Relaxed crystal structures

WMo2N (R-3m), relaxed in r2SCAN:
{"group": "R-3m", "cell": {"a": 2.836, "c": 22.667}, "sites": [["W", "3a", 0, 0, 0], ["Mo", "6c", 0, 0, 0.2272], ["N", "3b", 0, 0, 0.5]]}

WMo2N (Pmma), relaxed in r2SCAN:
{"group": "Pmma", "cell": {"a": 4.296, "b": 4.265, "c": 11.409}, "sites": [["N", "2e", 0.25, 0, 0.09], ["N", "2f", 0.25, 0.5, 0.2514], ["Mo", "2e", 0.75, 0, 0.0942], ["Mo", "2f", 0.25, 0.5, 0.0693], ["Mo", "2e", 0.25, 0, 0.2761], ["Mo", "2f", 0.75, 0.5, 0.2701], ["W", "2e", 0.75, 0, 0.4222], ["W", "2f", 0.25, 0.5, 0.4313]]}

WMo2N (Pmma), relaxed in r2SCAN:
{"group": "Pmma", "cell": {"a": 4.328, "b": 4.326, "c": 55.418}, "sites": [["N", "2e", 0.25, 0, 0.0175], ["N", "2f", 0.25, 0.5, 0.0527], ["N", "2f", 0.75, 0.5, 0.0878], ["N", "2e", 0.75, 0, 0.123], ["N", "2e", 0.25, 0, 0.1581], ["N", "2f", 0.25, 0.5, 0.1932], ["N", "2f", 0.75, 0.5, 0.2284], ["N", "2e", 0.75, 0, 0.2639], ["N", "2e", 0.25, 0, 0.2989], ["N", "2f", 0.25, 0.5, 0.3317], ["Mo", "2e", 0.75, 0, 0.0199], ["Mo", "2f", 0.25, 0.5, 0.0153], ["Mo", "2e", 0.25, 0, 0.055], ["Mo", "2f", 0.75, 0.5, 0.0504], ["Mo", "2f", 0.25, 0.5, 0.0902], ["Mo", "2e", 0.75, 0, 0.0855], ["Mo", "2f", 0.75, 0.5, 0.1252], ["Mo", "2e", 0.25, 0, 0.1207], ["Mo", "2e", 0.75, 0, 0.1604], ["Mo", "2f", 0.25, 0.5, 0.1558], ["Mo", "2e", 0.25, 0, 0.1955], ["Mo", "2f", 0.75, 0.5, 0.191], ["Mo", "2f", 0.25, 0.5, 0.2305], ["Mo", "2e", 0.75, 0, 0.2263], ["Mo", "2f", 0.75, 0.5, 0.2657], ["Mo", "2e", 0.25, 0, 0.2612], ["Mo", "2e", 0.75, 0, 0.3015], ["Mo", "2f", 0.25, 0.5, 0.2946], ["Mo", "2e", 0.25, 0, 0.3369], ["Mo", "2f", 0.75, 0.5, 0.3356], ["W", "2e", 0.75, 0, 0.3671], ["W", "2f", 0.25, 0.5, 0.3686], ["W", "2e", 0.25, 0, 0.3972], ["W", "2f", 0.75, 0.5, 0.3969], ["W", "2e", 0.75, 0, 0.4264], ["W", "2f", 0.25, 0.5, 0.4266], ["W", "2e", 0.25, 0, 0.4559], ["W", "2f", 0.75, 0.5, 0.4558], ["W", "2e", 0.75, 0, 0.4852], ["W", "2f", 0.25, 0.5, 0.4853]]}

WMo2N (C2/m), relaxed in r2SCAN:
{"group": "C2/m", "cell": {"a": 14.973, "b": 4.304, "c": 32.408, "beta": 83.78}, "sites": [["Mo", "4i", 0.0961, 0, 0.0115], ["Mo", "4i", 0.2826, 0, 0.0291], ["Mo", "4i", 0.4608, 0, 0.0405], ["Mo", "4i", 0.6463, 0, 0.0583], ["Mo", "4i", 0.8379, 0, 0.0805], ["Mo", "4i", 0.0254, 0, 0.0985], ["Mo", "4i", 0.2038, 0, 0.1092], ["Mo", "4i", 0.3876, 0, 0.1259], ["Mo", "4i", 0.5811, 0, 0.1511], ["Mo", "4i", 0.7663, 0, 0.1685], ["Mo", "4i", 0.9503, 0, 0.1812], ["Mo", "4i", 0.1323, 0, 0.1972], ["Mo", "4i", 0.3218, 0, 0.2201], ["Mo", "4i", 0.5072, 0, 0.2362], ["Mo", "4i", 0.6883, 0, 0.2462], ["Mo", "4i", 0.8727, 0, 0.264], ["Mo", "4i", 0.0708, 0, 0.2937], ["Mo", "4i", 0.254, 0, 0.3092], ["Mo", "4i", 0.4458, 0, 0.3242], ["W", "4i", 0.6252, 0, 0.3395], ["Mo", "4i", 0.8087, 0, 0.357], ["W", "4i", 0.9876, 0, 0.3744], ["W", "4i", 0.1639, 0, 0.3868], ["W", "4i", 0.3418, 0, 0.4021], ["W", "4i", 0.5199, 0, 0.4175], ["W", "4i", 0.6981, 0, 0.4316], ["W", "4i", 0.8758, 0, 0.4477], ["W", "4i", 0.0548, 0, 0.4627], ["W", "4i", 0.2326, 0, 0.4775], ["W", "4i", 0.4109, 0, 0.4926], ["N", "4i", 0.278, 0.5, 0.0257], ["N", "4i", 0.4644, 0.5, 0.0435], ["N", "4i", 0.0209, 0.5, 0.0958], ["N", "4i", 0.2063, 0.5, 0.1134], ["N", "4i", 0.7639, 0.5, 0.1643], ["N", "4i", 0.9468, 0.5, 0.181], ["N", "4i", 0.5084, 0.5, 0.2376], ["N", "4i", 0.6902, 0.5, 0.2538], ["N", "4i", 0.2471, 0.5, 0.3015], ["N", "4i", 0.434, 0.5, 0.3183]]}

WMo2N (C2/m), relaxed in r2SCAN:
{"group": "C2/m", "cell": {"a": 4.675, "b": 3.036, "c": 72.809, "beta": 90.18}, "sites": [["Mo", "2a", 0, 0, 0], ["Mo", "4i", 0.0018, 0, 0.0387], ["Mo", "4i", 0.0034, 0, 0.0775], ["Mo", "4i", 0.0059, 0, 0.1162], ["Mo", "4i", 0.0069, 0, 0.1548], ["Mo", "4i", 0.0149, 0, 0.1938], ["N", "4i", 0.3494, 0, 0.0194], ["N", "4i", 0.6539, 0, 0.0582], ["N", "4i", 0.353, 0, 0.097], ["N", "4i", 0.6575, 0, 0.1358], ["N", "4i", 0.3549, 0, 0.1749], ["W", "4i", 0.4913, 0, 0.2248], ["Mo", "4i", -0.0128, 0, 0.2554], ["W", "4i", 0.4879, 0, 0.2859], ["Mo", "4i", -0.0103, 0, 0.3165], ["W", "4i", 0.4915, 0, 0.3471], ["Mo", "4i", -0.0069, 0, 0.3777], ["W", "4i", 0.4948, 0, 0.4083], ["Mo", "4i", -0.0035, 0, 0.4388], ["W", "4i", 0.4982, 0, 0.4694], ["Mo", "2c", 0, 0, 0.5]]}

WMo2N (P-1), relaxed in r2SCAN:
{"group": "P-1", "cell": {"a": 2.793, "b": 5.597, "c": 72.482, "alpha": 90.17, "beta": 90.17, "gamma": 66.24}, "sites": [["Mo", "2i", 0.0425, 0.2199, -0.0004], ["Mo", "2i", 0.0446, 0.7209, 0.039], ["Mo", "2i", 0.9588, 0.2811, 0.0383], ["Mo", "2i", 0.9612, 0.7819, 0.0777], ["Mo", "2i", 0.0478, 0.2221, 0.077], ["Mo", "2i", 0.0488, 0.7244, 0.1163], ["Mo", "2i", 0.9622, 0.2832, 0.1157], ["Mo", "2i", 0.9669, 0.7787, 0.1548], ["Mo", "2i", 0.0555, 0.2246, 0.1544], ["Mo", "2i", 0.0165, 0.7552, 0.1937], ["Mo", "2i", 0.0172, 0.2622, 0.1936], ["N", "2i", 0.3481, 0.925, 0.0207], ["N", "2i", 0.348, 0.4249, 0.0179], ["N", "2i", 0.6559, 0.0773, 0.0566], ["N", "2i", 0.6565, 0.5773, 0.0594], ["N", "2i", 0.3518, 0.9272, 0.0981], ["N", "2i", 0.352, 0.4271, 0.0953], ["N", "2i", 0.6639, 0.0793, 0.1342], ["N", "2i", 0.6594, 0.5781, 0.1368], ["N", "2i", 0.3542, 0.9281, 0.1751], ["N", "2i", 0.3611, 0.4267, 0.1738], ["W", "2i", 0.4933, 0.9957, 0.2244], ["W", "2i", 0.4958, 0.4958, 0.2246], ["Mo", "2i", 0.9901, 0.7441, 0.2553], ["Mo", "2i", 0.9884, 0.2434, 0.2552], ["W", "2i", 0.4896, 0.9942, 0.2858], ["W", "2i", 0.4892, 0.4938, 0.2857], ["Mo", "2i", 0.9905, 0.7447, 0.3164], ["Mo", "2i", 0.991, 0.2451, 0.3164], ["W", "2i", 0.4923, 0.9958, 0.3469], ["W", "2i", 0.4925, 0.4959, 0.347], ["Mo", "2i", 0.994, 0.7467, 0.3776], ["Mo", "2i", 0.9937, 0.2466, 0.3776], ["W", "2i", 0.4954, 0.9974, 0.4082], ["W", "2i", 0.4953, 0.4974, 0.4082], ["Mo", "2i", 0.9968, 0.7483, 0.4388], ["Mo", "2i", 0.9969, 0.2483, 0.4388], ["W", "2i", 0.4984, 0.9991, 0.4694], ["W", "2i", 0.4985, 0.4992, 0.4694], ["Mo", "2i", -0.0001, 0.2499, 0.5]]}

WMo2N (C2221), relaxed in r2SCAN:
{"group": "C222_1", "cell": {"a": 5.044, "b": 8.807, "c": 4.739}, "sites": [["W", "4a", 0.3228, 0, 0], ["Mo", "8c", 0.838, 0.1622, 0.0041], ["N", "4b", 0, 0.3356, 0.25]]}

Mo3N (P6322), relaxed in r2SCAN:
{"group": "P6_322", "cell": {"a": 5.052, "c": 4.75}, "sites": [["Mo", "6g", 0.3249, 0, 0], ["N", "2c", "1/3", "2/3", 0.25]]}

WMo2N (C2/m), relaxed in r2SCAN:
{"group": "C2/m", "cell": {"a": 4.707, "b": 3.019, "c": 58.447, "beta": 90.11}, "sites": [["Mo", "4i", 0.2923, 0, 0.0192], ["Mo", "4i", 0.2935, 0, 0.0675], ["Mo", "4i", 0.71, 0, 0.1058], ["Mo", "4i", 0.7113, 0, 0.1541], ["Mo", "4i", 0.2966, 0, 0.1924], ["Mo", "4i", 0.2979, 0, 0.2408], ["Mo", "4i", 0.7115, 0, 0.279], ["Mo", "4i", 0.7116, 0, 0.3273], ["N", "4i", 0.6322, 0, 0.0433], ["N", "4i", 0.3714, 0, 0.13], ["N", "4i", 0.6366, 0, 0.2166], ["N", "4i", 0.3723, 0, 0.3033], ["W", "4i", 0.2393, 0, 0.3658], ["W", "4i", 0.7469, 0, 0.4042], ["W", "4i", 0.2493, 0, 0.4425], ["W", "4i", 0.7499, 0, 0.4808]]}

WMo2N (Cmcm), relaxed in r2SCAN:
{"group": "Cmcm", "cell": {"a": 3.024, "b": 4.693, "c": 14.63}, "sites": [["W", "4a", 0, 0, 0], ["Mo", "8f", 0, 0.464, 0.1532], ["N", "4c", 0, 0.125, 0.25]]}

WMo2N (C2/m), relaxed in r2SCAN:
{"group": "C2/m", "cell": {"a": 4.706, "b": 3.025, "c": 14.596, "beta": 89.56}, "sites": [["Mo", "4i", 0.294, 0, 0.0768], ["Mo", "4i", 0.2917, 0, 0.2701], ["N", "4i", 0.6328, 0, 0.1732], ["W", "4i", 0.7589, 0, 0.4232]]}

WMo2N (C2/m), relaxed in r2SCAN:
{"group": "C2/m", "cell": {"a": 4.681, "b": 3.03, "c": 14.621, "beta": 91.06}, "sites": [["Mo", "2a", 0, 0, 0], ["N", "4i", 0.3524, 0, 0.0983], ["Mo", "4i", 0.0159, 0, 0.1932], ["W", "4i", 0.4983, 0, 0.3477], ["Mo", "2c", 0, 0, 0.5]]}

WMo2N (P21/m), relaxed in r2SCAN:
{"group": "P2_1/m", "cell": {"a": 2.839, "b": 4.258, "c": 25.709, "beta": 91.91}, "sites": [["W", "2e", 0.0269, 0.25, 0.076], ["W", "2e", 0.3246, 0.25, 0.9747], ["W", "2e", 0.6256, 0.25, 0.8731], ["Mo", "2e", 0.7425, 0.25, 0.6426], ["Mo", "2e", 0.7326, 0.25, 0.411], ["Mo", "2e", 0.7647, 0.25, 0.7704], ["Mo", "2e", 0.7614, 0.25, 0.538], ["Mo", "2e", 0.7484, 0.25, 0.1801], ["Mo", "2e", 0.7647, 0.25, 0.3068], ["N", "2e", 0.2594, 0.25, 0.7039], ["N", "2e", 0.2476, 0.25, 0.4721], ["N", "2e", 0.2606, 0.25, 0.2415]]}

Mo2N (Pmmn), relaxed in r2SCAN:
{"group": "Pmmn", "origin": 2, "cell": {"a": 2.882, "b": 4.187, "c": 5.944}, "sites": [["N", "2a", 0.25, 0.25, 0.8792], ["Mo", "2b", 0.25, 0.75, 0.8354], ["Mo", "2b", 0.25, 0.75, 0.3834]]}
